Relaxed crystal structures

La6IrO12 (R-3), relaxed in r2SCAN:
{"group": "R-3", "cell": {"a": 10.308, "c": 9.927}, "sites": [["La", "18f", 0.0478, 0.2557, 0.6489], ["Ir", "3a", 0, 0, 0], ["O", "18f", 0.0375, 0.228, 0.405], ["O", "18f", 0.0421, 0.1772, 0.8941]]}

La3FeO6 (Cmc21), relaxed in r2SCANh:
{"group": "Cmc2_1", "cell": {"a": 9.391, "b": 11.811, "c": 5.697}, "sites": [["La", "4a", 0, 0.1053, 0], ["La", "8b", 0.1937, 0.3929, 0.0376], ["Fe", "4a", 0, 0.3082, 0.5735], ["O", "4a", 0, 0.2857, 0.2462], ["O", "4a", 0, 0.4545, 0.7054], ["O", "8b", 0.1516, 0.2398, 0.7394], ["O", "8b", 0.1594, 0.0116, 0.2713]]}
